Relaxed structures from a DFT study of SbEt3 adsorbed on hydroxylated α-Al2O3(0001), with 15.3 bridging OH per nm²

They can include metastable forms and reference structures, such as a clean host or a free molecule. Learned potentials proposed many of the starting structures, and made any amorphous part.

The free adsorbate (C6H15Sb), relaxed in r2SCAN+rVV10:
22
C6H15Sb
Sb 0.826 -0.773 -0.844
C -0.144 0.552 1.854
C 0.952 -0.339 1.293
H -1.133 0.111 1.72
H -0.155 1.532 1.373
H -0.008 0.72 2.927
H 0.968 -1.31 1.793
H 1.94 0.102 1.449
C -1.575 -2.534 0.022
C -1.288 -1.296 -0.817
H -1.294 -2.384 1.067
H -2.637 -2.794 0.006
H -1.021 -3.402 -0.342
H -1.586 -1.45 -1.856
H -1.837 -0.428 -0.448
C 1.675 2.194 -1.132
C 0.49 1.292 -1.448
H 2.586 1.847 -1.623
H 1.497 3.222 -1.462
H 1.877 2.229 -0.059
H -0.419 1.636 -0.951
H 0.286 1.275 -2.521

A slab (Al49C6H36O84Sb), relaxed in r2SCAN+rVV10 with the first 35 atoms held:
176
Lattice="12.5758 0 0 -6.2879 10.891 0 0 0 31" pbc="T T F"
Al 0.001 0 5
Al 8.085 1.556 5
Al 3.594 3.112 5
Al -0.897 4.668 5
Al 7.187 6.224 5
Al 2.696 7.78 5
Al -1.796 9.335 5
O 11.002 0.59 5.137
O 1.299 1.069 5.137
O 3.871 1.453 5.137
O 6.511 2.146 5.137
O 9.383 2.625 5.137
O -0.621 3.009 5.137
O 2.019 3.702 5.137
O 4.892 4.181 5.137
O 7.464 4.565 5.137
O -2.472 5.258 5.137
O 0.401 5.737 5.137
O 2.972 6.121 5.137
O 5.612 6.814 5.137
O -4.091 7.293 5.137
O -1.519 7.677 5.137
O 1.121 8.369 5.137
O 3.994 8.848 5.137
O 6.565 9.233 5.137
O -3.37 9.925 5.137
O -0.498 10.404 5.137
O 2.074 10.789 5.137
Al 5.391 1.038 6.002
Al 0.899 2.594 6.002
Al 8.984 4.149 6.002
Al 4.492 5.705 6.002
Al 0.001 7.261 6.002
Al -4.49 8.817 6.002
Al 3.594 10.373 6.002
Al 2.695 0.519 6.281
Al 10.78 2.075 6.281
Al 6.289 3.631 6.281
Al 1.797 5.187 6.281
Al -2.694 6.742 6.281
Al 5.391 8.299 6.281
Al 0.899 9.854 6.28
O 4.275 0.065 7.281
O 6.789 0.559 7.278
O 9.598 0.933 7.279
O -0.217 1.622 7.28
O 2.297 2.115 7.277
O 5.106 2.489 7.28
O 7.868 3.177 7.282
O 10.381 3.671 7.278
O 0.614 4.045 7.278
O 3.378 4.734 7.279
O 5.891 5.227 7.279
O 8.699 5.601 7.279
O -1.114 6.289 7.28
O 1.399 6.782 7.278
O 4.209 7.157 7.28
O 6.97 7.845 7.281
O -3.092 8.338 7.278
O -0.283 8.713 7.279
O 2.479 9.401 7.28
O 4.993 9.894 7.278
O -4.774 10.267 7.279
Al 0.002 0 8.151
Al 8.086 1.554 8.151
Al 3.593 3.112 8.151
Al -0.897 4.666 8.151
Al 7.188 6.223 8.152
Al 2.697 7.778 8.15
Al -1.796 9.334 8.15
Al 5.385 1.039 8.611
Al 0.896 2.594 8.612
Al 8.98 4.15 8.611
Al 4.49 5.706 8.612
Al -0.001 7.261 8.61
Al -4.494 8.819 8.612
Al 3.593 10.373 8.611
O 8.361 0.121 9.463
O 11.185 0.477 9.467
O 1.109 0.961 9.46
O 3.867 1.675 9.465
O 6.694 2.032 9.47
O 9.196 2.521 9.467
O -0.623 3.234 9.463
O 2.204 3.595 9.461
O 4.705 4.077 9.465
O 7.462 4.788 9.466
O -2.289 5.146 9.468
O 0.213 5.633 9.467
O 2.971 6.343 9.465
O 5.796 6.701 9.47
O 8.297 7.188 9.465
O -1.52 7.901 9.461
O 1.308 8.257 9.465
O 3.808 8.743 9.467
O 6.564 9.455 9.466
O -3.187 9.813 9.471
O -0.683 10.301 9.467
Al 2.69 0.517 10.394
Al 10.781 2.073 10.386
Al 6.288 3.629 10.386
Al 1.797 5.184 10.386
Al -2.694 6.742 10.382
Al 5.392 8.297 10.389
Al 0.903 9.853 10.379
Al 12.554 0.02 10.723
Al 8.063 1.577 10.724
Al 3.57 3.129 10.721
Al -0.922 4.689 10.723
Al 7.164 6.244 10.725
Al 2.675 7.798 10.721
Al -1.814 9.356 10.72
O 6.946 0.439 11.617
H 4.814 0.618 11.631
O 9.605 1.099 11.568
O -0.424 1.544 11.624
O 2.423 2.009 11.576
H 0.333 2.155 11.639
O 5.113 2.654 11.563
O 7.661 3.097 11.632
O -2.045 3.555 11.611
O 0.619 4.216 11.569
O 3.172 4.649 11.633
O 6.039 5.11 11.613
O 8.706 5.77 11.571
O -1.322 6.211 11.629
O 1.551 6.666 11.612
H -0.567 6.824 11.645
O 4.215 7.322 11.57
O 6.766 7.767 11.632
O -2.938 8.222 11.604
H 7.515 8.386 11.648
O -0.268 8.874 11.558
O 2.274 9.32 11.628
O 5.14 9.778 11.611
H 3.03 9.931 11.649
O -4.773 10.442 11.581
O -2.214 10.878 11.629
H 8.414 3.711 11.653
H 3.925 5.264 11.651
H 7.37 0.135 12.424
H -1.643 3.266 12.433
H 6.435 4.822 12.44
H 1.954 6.377 12.434
H -2.543 7.911 12.422
H 5.541 9.5 12.438
H 9.774 1.359 12.473
H 2.666 1.769 12.476
H 5.269 2.94 12.462
H 0.783 4.477 12.474
H 8.87 6.038 12.476
H 4.382 7.586 12.474
H -0.056 9.094 12.464
H -4.623 10.74 12.483
H 5.604 1.155 13.699
H -1.729 9.236 13.836
H -4.077 8.339 14.134
H 4.487 3.391 14.311
C 5.238 1.376 14.704
Sb 3.283 0.44 14.827
H 6.183 3.332 14.811
C -2.242 9.303 14.797
H -2.908 7.232 14.864
C -3.328 8.242 14.924
C 5.2 2.877 14.965
H 5.893 0.866 15.415
H -1.49 9.209 15.584
H -3.85 8.313 15.882
H 4.896 3.101 15.991
C 3.061 0.591 16.997
H 2.637 1.578 17.194
H -4.003 10.757 17.258
H 5.081 1.119 17.606
H -1.519 10.278 17.613
C 4.322 0.363 17.816
H 4.111 0.404 18.888

A slab (Al49C6H36O84Sb), relaxed in r2SCAN+rVV10 with the first 35 atoms held:
176
Lattice="12.5758 0 0 -6.2879 10.891 0 0 0 31" pbc="T T F"
Al 0.001 0 5
Al 8.085 1.556 5
Al 3.594 3.112 5
Al -0.897 4.668 5
Al 7.187 6.224 5
Al 2.696 7.78 5
Al -1.796 9.335 5
O 11.002 0.59 5.137
O 1.299 1.069 5.137
O 3.871 1.453 5.137
O 6.511 2.146 5.137
O 9.383 2.625 5.137
O -0.621 3.009 5.137
O 2.019 3.702 5.137
O 4.892 4.181 5.137
O 7.464 4.565 5.137
O -2.472 5.258 5.137
O 0.401 5.737 5.137
O 2.972 6.121 5.137
O 5.612 6.814 5.137
O -4.091 7.293 5.137
O -1.519 7.677 5.137
O 1.121 8.369 5.137
O 3.994 8.848 5.137
O 6.565 9.233 5.137
O -3.37 9.925 5.137
O -0.498 10.404 5.137
O 2.074 10.789 5.137
Al 5.391 1.038 6.002
Al 0.899 2.594 6.002
Al 8.984 4.149 6.002
Al 4.492 5.705 6.002
Al 0.001 7.261 6.002
Al -4.49 8.817 6.002
Al 3.594 10.373 6.002
Al 2.696 0.519 6.281
Al 10.78 2.075 6.281
Al 6.289 3.631 6.281
Al 1.797 5.187 6.282
Al -2.694 6.743 6.281
Al 5.39 8.298 6.281
Al 0.899 9.854 6.281
O 4.276 0.066 7.28
O 6.789 0.559 7.279
O 9.597 0.933 7.279
O -0.217 1.622 7.28
O 2.297 2.115 7.278
O 5.107 2.489 7.279
O 7.868 3.178 7.281
O 10.381 3.671 7.278
O 0.615 4.045 7.279
O 3.377 4.733 7.281
O 5.89 5.227 7.279
O 8.699 5.601 7.279
O -1.114 6.289 7.28
O 1.399 6.782 7.279
O 4.208 7.156 7.28
O 6.97 7.844 7.28
O -3.092 8.338 7.278
O -0.283 8.712 7.28
O 2.478 9.4 7.281
O 4.991 9.894 7.277
O -4.775 10.268 7.278
Al -6.288 10.89 8.148
Al 8.086 1.555 8.151
Al 3.594 3.11 8.151
Al -0.898 4.667 8.151
Al 7.187 6.222 8.151
Al 2.696 7.778 8.152
Al -1.795 9.334 8.151
Al 5.389 1.038 8.611
Al 0.895 2.595 8.611
Al 8.98 4.151 8.612
Al 4.489 5.705 8.612
Al -0.002 7.261 8.613
Al -4.494 8.818 8.611
Al 3.59 10.373 8.612
O 8.359 0.12 9.465
O 11.184 0.478 9.467
O 1.112 0.964 9.462
O 3.87 1.676 9.462
O 6.694 2.034 9.47
O 9.194 2.519 9.464
O -0.626 3.232 9.463
O 2.203 3.589 9.468
O 4.705 4.076 9.469
O 7.462 4.789 9.466
O -2.289 5.149 9.464
O 0.213 5.631 9.467
O 2.97 6.343 9.466
O 5.795 6.701 9.469
O 8.298 7.19 9.468
O -1.52 7.9 9.466
O 1.304 8.257 9.47
O 3.805 8.743 9.467
O 6.56 9.455 9.459
O -3.183 9.812 9.464
O -0.683 10.3 9.468
Al 2.698 0.518 10.381
Al 10.777 2.074 10.388
Al 6.289 3.629 10.389
Al 1.797 5.184 10.389
Al -2.694 6.742 10.387
Al 5.389 8.297 10.386
Al 0.9 9.852 10.389
Al 12.556 0.018 10.716
Al 8.061 1.575 10.722
Al 3.572 3.131 10.723
Al -0.921 4.689 10.721
Al 7.163 6.244 10.723
Al 2.672 7.798 10.725
Al -1.817 9.356 10.723
O -4.761 10.429 11.544
O 6.941 0.443 11.616
O 9.603 1.102 11.57
O -0.418 1.544 11.619
O 2.448 1.996 11.605
H 0.328 2.168 11.612
O 5.113 2.654 11.569
O 7.663 3.097 11.63
O 10.515 3.564 11.59
H 8.418 3.71 11.644
O 0.62 4.207 11.561
O 3.169 4.651 11.633
O 6.04 5.111 11.613
O 8.704 5.772 11.571
O -1.322 6.208 11.631
O 1.546 6.665 11.61
O 4.215 7.323 11.569
O 6.763 7.768 11.629
O -2.941 8.225 11.615
H 7.515 8.384 11.638
O -0.277 8.88 11.571
O 2.273 9.32 11.631
O 5.142 9.78 11.606
O -2.221 10.876 11.631
H 4.82 0.601 11.655
H 3.922 5.267 11.655
H -0.567 6.82 11.653
H 3.026 9.935 11.652
H 7.346 0.156 12.438
H 2.84 1.706 12.432
H 6.437 4.824 12.438
H 1.93 6.378 12.441
H -2.535 7.936 12.436
H 5.528 9.496 12.439
H 9.745 1.368 12.479
H 5.28 2.902 12.478
H -1.748 3.328 12.465
H 0.795 4.42 12.477
H 8.867 6.042 12.475
H 4.384 7.581 12.475
H -0.112 9.146 12.475
H -4.553 10.605 12.46
H -0.002 0.081 13.732
H 0.97 2.471 13.683
H 11.151 2.002 13.822
H 3.205 3.464 14.245
H -4.706 9.009 14.189
H 8.697 1.631 14.498
H -3.906 10.542 14.52
C 1.204 2.78 14.704
C -6.079 10.606 14.74
H 9.703 0.213 14.801
H 3.146 1.794 14.816
H 0.788 3.784 14.848
C -4.733 9.897 14.83
C 10.793 2.095 14.853
C 2.707 2.787 14.947
H 5.686 9.929 15.025
C 9.544 1.257 15.086
H 10.612 3.151 15.066
H -4.516 9.574 15.851
Sb -0.013 1.495 15.981
H 2.954 3.111 15.96
H 9.237 1.27 16.134

A slab (Al49C6H36O84Sb), relaxed in r2SCAN+rVV10 with the first 35 atoms held:
176
Lattice="12.5758 0 0 -6.2879 10.891 0 0 0 31" pbc="T T F"
Al 0.001 0 5
Al 8.085 1.556 5
Al 3.594 3.112 5
Al -0.897 4.668 5
Al 7.187 6.224 5
Al 2.696 7.78 5
Al -1.796 9.335 5
O 11.002 0.59 5.137
O 1.299 1.069 5.137
O 3.871 1.453 5.137
O 6.511 2.146 5.137
O 9.383 2.625 5.137
O -0.621 3.009 5.137
O 2.019 3.702 5.137
O 4.892 4.181 5.137
O 7.464 4.565 5.137
O -2.472 5.258 5.137
O 0.401 5.737 5.137
O 2.972 6.121 5.137
O 5.612 6.814 5.137
O -4.091 7.293 5.137
O -1.519 7.677 5.137
O 1.121 8.369 5.137
O 3.994 8.848 5.137
O 6.565 9.233 5.137
O -3.37 9.925 5.137
O -0.498 10.404 5.137
O 2.074 10.789 5.137
Al 5.391 1.038 6.002
Al 0.899 2.594 6.002
Al 8.984 4.149 6.002
Al 4.492 5.705 6.002
Al 0.001 7.261 6.002
Al -4.49 8.817 6.002
Al 3.594 10.373 6.002
Al 2.696 0.519 6.28
Al 10.78 2.075 6.28
Al 6.289 3.631 6.28
Al 1.797 5.187 6.28
Al -2.694 6.743 6.28
Al 5.391 8.299 6.28
Al 0.899 9.854 6.28
O 4.275 0.065 7.28
O 6.789 0.559 7.278
O 9.598 0.933 7.279
O -0.216 1.621 7.281
O 2.297 2.116 7.277
O 5.107 2.489 7.278
O 7.869 3.177 7.28
O 10.382 3.671 7.278
O 0.615 4.044 7.278
O 3.376 4.733 7.28
O 5.891 5.227 7.278
O 8.699 5.601 7.279
O -1.115 6.29 7.28
O 1.399 6.783 7.277
O 4.208 7.157 7.278
O 6.97 7.845 7.281
O -3.092 8.338 7.279
O -0.284 8.713 7.278
O 2.48 9.401 7.279
O 4.993 9.895 7.279
O -4.775 10.268 7.279
Al 3.595 3.11 8.149
Al 2.696 7.778 8.148
Al 0.002 -0.001 8.152
Al 8.087 1.555 8.151
Al -0.897 4.668 8.15
Al 7.188 6.222 8.152
Al -1.795 9.334 8.151
Al 5.388 1.039 8.61
Al 0.896 2.595 8.611
Al 8.981 4.15 8.612
Al 4.489 5.707 8.61
Al -0.002 7.263 8.611
Al -4.494 8.817 8.612
Al 3.592 10.373 8.612
O 8.362 0.121 9.466
O 11.186 0.478 9.47
O 1.113 0.965 9.466
O 3.867 1.677 9.459
O 6.698 2.033 9.464
O 9.198 2.521 9.467
O -0.622 3.232 9.466
O 2.201 3.589 9.47
O 4.705 4.076 9.462
O 7.462 4.788 9.464
O -2.289 5.146 9.468
O 0.212 5.631 9.461
O 2.97 6.345 9.459
O 5.796 6.701 9.469
O 8.298 7.188 9.468
O -1.52 7.901 9.465
O 1.305 8.263 9.461
O 3.808 8.744 9.467
O 6.564 9.456 9.466
O -3.187 9.813 9.469
O -0.685 10.301 9.466
Al 2.696 0.519 10.383
Al 10.781 2.074 10.389
Al 6.29 3.628 10.384
Al 1.796 5.188 10.385
Al -2.694 6.741 10.388
Al 5.391 8.296 10.39
Al 0.899 9.853 10.386
Al 12.555 0.019 10.723
Al 8.064 1.577 10.722
Al 3.575 3.133 10.719
Al -0.921 4.687 10.72
Al 7.164 6.242 10.725
Al 2.673 7.801 10.716
Al -1.819 9.356 10.722
O 6.94 0.444 11.611
H 4.826 0.602 11.642
O 9.604 1.101 11.574
O -0.421 1.54 11.627
O 2.457 2 11.617
O 5.119 2.65 11.552
O 7.662 3.098 11.629
O -2.045 3.556 11.609
O 0.62 4.217 11.577
O 3.175 4.66 11.618
O 6.037 5.109 11.61
H 3.923 5.283 11.629
O 8.706 5.767 11.569
O -1.319 6.209 11.63
O 1.529 6.677 11.576
H -0.565 6.824 11.64
O 4.211 7.32 11.568
O 6.763 7.763 11.631
O -2.943 8.223 11.611
O -0.279 8.883 11.571
O 2.272 9.318 11.632
O 5.142 9.777 11.611
O -4.767 10.439 11.572
O -2.217 10.88 11.627
H 0.329 2.159 11.659
H 8.414 3.713 11.651
H 7.517 8.376 11.655
H 3.025 9.931 11.657
H 7.34 0.159 12.436
H 2.877 1.693 12.424
H -1.657 3.285 12.444
H 6.421 4.816 12.439
H 1.846 6.431 12.448
H -2.546 7.938 12.437
H 5.534 9.488 12.439
H 9.763 1.38 12.475
H 5.3 2.871 12.464
H 0.762 4.518 12.475
H 8.872 6.024 12.475
H 4.372 7.564 12.479
H -0.118 9.156 12.474
H -4.607 10.714 12.474
H 2.415 5.304 13.811
H 4.229 4.061 13.905
H 1.684 2.952 13.983
H -0.668 2.144 14.092
H 2.591 7.854 14.122
H 0.906 6.02 14.421
H 4.068 2.408 14.49
H -0.646 3.873 14.464
H 5.606 3.246 14.669
C 4.517 3.38 14.709
C 1.96 5.835 14.654
C -0.318 2.888 14.816
C 2.689 7.14 14.949
C 1.199 2.822 14.954
H 3.756 6.968 15.114
H 1.511 1.854 15.357
H -0.82 2.709 15.768
H 2.297 7.631 15.843
C 4.083 3.894 16.074
Sb 1.962 4.38 16.276
H 4.612 4.815 16.334
H 4.313 3.173 16.861

A slab (Al49C6H36O84Sb), relaxed in r2SCAN+rVV10 with the first 35 atoms held:
176
Lattice="12.5758 0 0 -6.2879 10.891 0 0 0 31" pbc="T T F"
Al 0.001 0 5
Al 8.085 1.556 5
Al 3.594 3.112 5
Al -0.897 4.668 5
Al 7.187 6.224 5
Al 2.696 7.78 5
Al -1.796 9.335 5
O 11.002 0.59 5.137
O 1.299 1.069 5.137
O 3.871 1.453 5.137
O 6.511 2.146 5.137
O 9.383 2.625 5.137
O -0.621 3.009 5.137
O 2.019 3.702 5.137
O 4.892 4.181 5.137
O 7.464 4.565 5.137
O -2.472 5.258 5.137
O 0.401 5.737 5.137
O 2.972 6.121 5.137
O 5.612 6.814 5.137
O -4.091 7.293 5.137
O -1.519 7.677 5.137
O 1.121 8.369 5.137
O 3.994 8.848 5.137
O 6.565 9.233 5.137
O -3.37 9.925 5.137
O -0.498 10.404 5.137
O 2.074 10.789 5.137
Al 5.391 1.038 6.002
Al 0.899 2.594 6.002
Al 8.984 4.149 6.002
Al 4.492 5.705 6.002
Al 0.001 7.261 6.002
Al -4.49 8.817 6.002
Al 3.594 10.373 6.002
Al 2.696 0.519 6.281
Al 10.78 2.075 6.28
Al 6.289 3.631 6.281
Al 1.797 5.187 6.281
Al -2.694 6.742 6.281
Al 5.39 8.299 6.281
Al 0.898 9.854 6.281
O 4.275 0.065 7.282
O 6.788 0.559 7.279
O 9.598 0.933 7.279
O -0.216 1.622 7.28
O 2.298 2.115 7.279
O 5.106 2.489 7.279
O 7.868 3.176 7.28
O 10.382 3.67 7.277
O 0.615 4.045 7.279
O 3.377 4.733 7.282
O 5.89 5.227 7.278
O 8.7 5.6 7.277
O -1.114 6.289 7.28
O 1.4 6.783 7.278
O 4.208 7.156 7.279
O 6.969 7.845 7.281
O -3.093 8.339 7.278
O -0.283 8.712 7.279
O 2.479 9.401 7.28
O 4.992 9.894 7.278
O -4.775 10.268 7.279
Al 0.001 0 8.149
Al 7.188 6.222 8.15
Al 2.696 7.778 8.15
Al 8.086 1.554 8.151
Al 3.595 3.11 8.152
Al -0.897 4.666 8.151
Al -1.795 9.333 8.153
Al 5.387 1.037 8.612
Al 0.896 2.595 8.612
Al 8.981 4.15 8.61
Al 4.489 5.706 8.612
Al -0.003 7.261 8.612
Al -4.494 8.817 8.611
Al 3.591 10.374 8.611
O 8.36 0.121 9.465
O 11.186 0.48 9.466
O 1.113 0.966 9.465
O 3.869 1.676 9.466
O 6.693 2.033 9.468
O 9.196 2.52 9.466
O -0.622 3.232 9.464
O 2.203 3.589 9.471
O 4.704 4.076 9.466
O 7.46 4.787 9.457
O -2.286 5.144 9.463
O 0.216 5.632 9.465
O 2.972 6.344 9.467
O 5.793 6.701 9.473
O 8.297 7.186 9.463
O -1.523 7.9 9.463
O 1.305 8.257 9.467
O 3.807 8.744 9.465
O 6.564 9.456 9.466
O -3.188 9.812 9.471
O -0.686 10.299 9.468
Al 2.696 0.517 10.387
Al 10.78 2.075 10.388
Al 6.288 3.629 10.382
Al 1.798 5.185 10.389
Al -2.694 6.737 10.388
Al 5.391 8.297 10.388
Al 0.898 9.853 10.387
Al 12.554 0.023 10.718
Al 8.062 1.577 10.723
Al 3.572 3.132 10.725
Al -0.92 4.689 10.721
Al 7.171 6.24 10.719
Al 2.671 7.799 10.718
Al -1.82 9.35 10.727
O 6.936 0.444 11.61
O 9.602 1.1 11.57
O -0.424 1.541 11.63
O 2.451 1.997 11.617
O 5.114 2.658 11.571
O 7.662 3.1 11.628
O -2.046 3.556 11.607
H 8.414 3.717 11.644
O 0.621 4.211 11.569
O 3.171 4.653 11.633
O 6.043 5.11 11.605
O 8.711 5.76 11.556
O -1.321 6.209 11.623
O 1.55 6.667 11.611
O 4.21 7.333 11.584
O 6.771 7.767 11.628
O -2.951 8.222 11.605
H 7.529 8.378 11.632
O -0.276 8.876 11.566
O 2.272 9.321 11.628
O 5.133 9.783 11.601
H 3.022 9.94 11.643
O -4.773 10.442 11.572
O -2.218 10.874 11.631
H 4.826 0.595 11.651
H 0.326 2.159 11.653
H 3.925 5.267 11.659
H -0.572 6.828 11.65
H 7.329 0.157 12.438
H 2.857 1.706 12.437
H -1.658 3.281 12.441
H 6.447 4.802 12.419
H 1.951 6.381 12.436
H 5.502 9.525 12.448
H 9.769 1.366 12.473
H 5.279 2.928 12.475
H 0.782 4.478 12.474
H 8.892 5.984 12.473
H 4.323 7.662 12.476
H -2.609 7.917 12.45
H -0.107 9.115 12.477
H -4.625 10.747 12.467
H 5.793 6.522 13.688
H 6.946 9.246 13.827
H -3.251 10.03 14.02
H 6.708 4.236 14.405
C 6.085 6.307 14.718
H 1.97 0.319 14.792
H 4.999 4.424 14.815
C -5.108 9.182 14.783
C -3.956 10.176 14.844
Sb 8.095 7.107 14.881
C 6.003 4.814 15.013
H 5.438 6.883 15.385
H 6.738 9.355 15.576
H -3.394 10.088 15.778
H 6.241 4.593 16.056
C 8.255 6.994 17.057
H 8.61 5.987 17.286
H -3.509 7.676 17.324
H 6.189 6.607 17.614
H 6.61 8.315 17.599
C 6.988 7.318 17.833
H 7.165 7.286 18.912
